Relaxed structures: Fm-3m Cu(100) on I4/mmm Sr3Ti2O7(001)

9 cells of Cu(100) on 4 of Sr3Ti2O7(001), with [01-1] along [010]; the film is strained by +2.9% and +2.9% in the plane and −4.3% along its normal. The learned potential PET-MAD placed the film on the substrate, for up to three pairs of terminations. DFT then relaxed up to 6 Å on each side of the interface, with the rest of the substrate held and the rest of the film rigid, and the same atoms of each slab alone.

The interface (Cu63O56Sr24Ti16), relaxed in r2SCAN+rVV10:
159
Lattice="7.7921 0 0 0 7.7921 0 0 0 44.8" pbc="T T F"
O 3.892 3.893 7.219
O 7.788 3.893 7.219
O 3.892 7.789 7.219
O 7.788 7.789 7.219
Sr 1.956 1.951 7.419
Sr 5.852 1.951 7.419
Sr 1.956 5.848 7.419
Sr 5.852 5.848 7.419
Ti 0.005 0.002 9.128
Ti 3.901 0.002 9.128
Ti 0.005 3.898 9.128
Ti 3.901 3.898 9.128
O 3.895 1.946 9.168
O 7.791 1.946 9.168
O 1.947 3.894 9.168
O 5.843 3.894 9.168
O 3.895 5.842 9.168
O 7.791 5.842 9.168
O 1.947 7.79 9.168
O 5.843 7.79 9.168
O 3.894 3.894 11.136
O 7.79 3.894 11.136
O 3.894 7.79 11.136
O 7.79 7.79 11.136
Sr 1.953 1.949 11.15
Sr 5.849 1.949 11.15
Sr 1.953 5.845 11.15
Sr 5.849 5.845 11.15
Ti 0 0 13.105
O 1.948 0 13.075
Ti 3.896 0 13.105
O 5.844 0 13.075
O 0 1.948 13.075
O 3.896 1.948 13.075
Ti 0 3.896 13.105
O 1.948 3.896 13.075
Ti 3.896 3.896 13.105
O 5.844 3.896 13.075
O 0 5.844 13.075
O 3.896 5.844 13.075
Sr 1.948 1.948 14.873
Sr 5.844 1.948 14.873
Sr 1.948 5.844 14.873
Sr 5.844 5.844 14.873
O 0 0 15.062
O 3.896 0 15.062
O 0 3.896 15.062
O 3.896 3.896 15.062
O 1.948 1.948 17.348
O 5.844 1.948 17.348
O 1.948 5.844 17.348
O 5.844 5.844 17.348
Sr 0 0 17.537
Sr 3.896 0 17.537
Sr 0 3.896 17.537
Sr 3.896 3.896 17.537
O 1.948 0 19.334
O 5.844 0 19.334
O 0 1.948 19.334
Ti 1.948 1.948 19.305
O 3.896 1.948 19.334
Ti 5.844 1.948 19.305
O 1.948 3.896 19.334
O 5.844 3.896 19.334
O 0 5.844 19.334
Ti 1.948 5.844 19.305
O 3.896 5.844 19.334
Ti 5.844 5.844 19.305
Sr 0 0 21.281
Sr 3.896 0 21.276
O 1.921 1.922 21.28
O 5.87 1.922 21.28
Sr 0 3.896 21.276
Sr 3.896 3.896 21.269
O 1.921 5.871 21.28
O 5.87 5.871 21.28
O 3.895 1.936 23.162
O 1.935 3.897 23.162
O 5.855 3.897 23.162
O 3.895 5.857 23.162
O 1.937 0.001 23.29
O 5.854 0.001 23.291
O -0.001 1.938 23.291
Ti 1.95 1.951 23.255
Ti 5.84 1.951 23.255
Ti 1.95 5.841 23.255
Ti 5.84 5.841 23.255
O -0.001 5.855 23.29
Sr 3.895 3.897 24.929
Sr 3.895 0.001 25.007
Sr 7.791 3.897 25.007
Sr 7.791 0 25.059
O 2.043 2.045 25.192
O 5.747 2.045 25.192
O 2.043 5.749 25.192
O 5.747 5.749 25.192
Cu 2.362 2.367 27.182
Cu 5.425 2.367 27.183
Cu 2.362 5.43 27.182
Cu 5.425 5.43 27.183
Cu 2.595 0.003 27.785
Cu 5.189 0.003 27.786
Cu 7.789 2.603 27.786
Cu 7.789 5.197 27.785
Cu 7.788 0.004 27.927
Cu 3.893 3.899 28.593
Cu 3.892 1.508 29.142
Cu 1.502 3.9 29.141
Cu 6.284 3.9 29.142
Cu 3.892 6.29 29.141
Cu 1.363 1.37 29.343
Cu 6.421 1.37 29.343
Cu 1.363 6.429 29.343
Cu 6.422 6.429 29.343
Cu 2.651 0.004 30.908
Cu 5.133 0.004 30.908
Cu 7.788 0.004 30.929
Cu 2.639 2.647 30.947
Cu 5.145 2.647 30.947
Cu 7.788 2.659 30.908
Cu 7.788 5.141 30.908
Cu 2.639 5.153 30.947
Cu 5.145 5.153 30.947
Cu 1.295 1.303 32.637
Cu 3.892 1.303 32.637
Cu 6.489 1.303 32.637
Cu 1.295 3.9 32.637
Cu 3.892 3.9 32.637
Cu 6.489 3.9 32.637
Cu 1.295 6.497 32.637
Cu 3.892 6.497 32.637
Cu 6.489 6.497 32.637
Cu 2.593 0.004 34.312
Cu 5.19 0.004 34.312
Cu 7.788 0.004 34.312
Cu 2.593 2.601 34.312
Cu 5.19 2.601 34.312
Cu 7.788 2.601 34.312
Cu 2.593 5.199 34.312
Cu 5.19 5.199 34.312
Cu 7.788 5.199 34.312
Cu 1.294 1.301 36.021
Cu 3.891 1.301 36.021
Cu 6.488 1.301 36.021
Cu 1.294 3.898 36.021
Cu 3.891 3.898 36.021
Cu 6.488 3.898 36.021
Cu 1.294 6.496 36.021
Cu 3.891 6.496 36.021
Cu 6.488 6.496 36.021
Cu 2.593 0.003 37.664
Cu 5.19 0.003 37.664
Cu 7.787 0.003 37.664
Cu 2.593 2.6 37.664
Cu 5.19 2.6 37.664
Cu 7.787 2.6 37.664
Cu 2.593 5.197 37.664
Cu 5.19 5.197 37.664
Cu 7.787 5.197 37.664

The strained slab of Fm-3m Cu(100) alone (Cu63), relaxed in r2SCAN+rVV10:
63
Lattice="7.7921 0 0 0 7.7921 0 0 0 24" pbc="T T F"
Cu 2.59 0.006 6.932
Cu 5.187 0.006 6.932
Cu 7.784 0.007 6.932
Cu 2.591 2.604 6.931
Cu 5.187 2.604 6.931
Cu 7.785 2.604 6.932
Cu 2.59 5.2 6.931
Cu 5.186 5.2 6.931
Cu 7.784 5.201 6.932
Cu 1.291 1.305 8.584
Cu 3.888 1.305 8.584
Cu 6.486 1.305 8.584
Cu 1.291 3.902 8.584
Cu 3.888 3.902 8.585
Cu 6.486 3.902 8.584
Cu 1.291 6.499 8.584
Cu 3.888 6.499 8.584
Cu 6.485 6.5 8.584
Cu 2.59 0.006 10.295
Cu 5.187 0.006 10.295
Cu 7.784 0.006 10.295
Cu 2.59 2.604 10.296
Cu 5.187 2.604 10.296
Cu 7.784 2.604 10.295
Cu 2.589 5.201 10.296
Cu 5.187 5.201 10.296
Cu 7.784 5.201 10.295
Cu 1.291 1.305 12.002
Cu 3.888 1.305 12.002
Cu 6.486 1.305 12.002
Cu 1.291 3.902 12.002
Cu 3.888 3.902 12.002
Cu 6.486 3.902 12.002
Cu 1.291 6.5 12.002
Cu 3.888 6.5 12.002
Cu 6.486 6.5 12.002
Cu 2.59 0.006 13.677
Cu 5.187 0.006 13.677
Cu 7.784 0.006 13.677
Cu 2.59 2.604 13.677
Cu 5.187 2.604 13.677
Cu 7.784 2.604 13.677
Cu 2.59 5.201 13.677
Cu 5.187 5.201 13.677
Cu 7.784 5.201 13.677
Cu 1.29 1.304 15.386
Cu 3.887 1.304 15.386
Cu 6.485 1.304 15.386
Cu 1.29 3.901 15.386
Cu 3.887 3.901 15.386
Cu 6.485 3.901 15.386
Cu 1.29 6.498 15.386
Cu 3.887 6.498 15.386
Cu 6.485 6.498 15.386
Cu 2.589 0.005 17.029
Cu 5.187 0.005 17.029
Cu 7.784 0.005 17.029
Cu 2.589 2.603 17.029
Cu 5.187 2.603 17.029
Cu 7.784 2.603 17.029
Cu 2.589 5.2 17.029
Cu 5.187 5.2 17.029
Cu 7.784 5.2 17.029
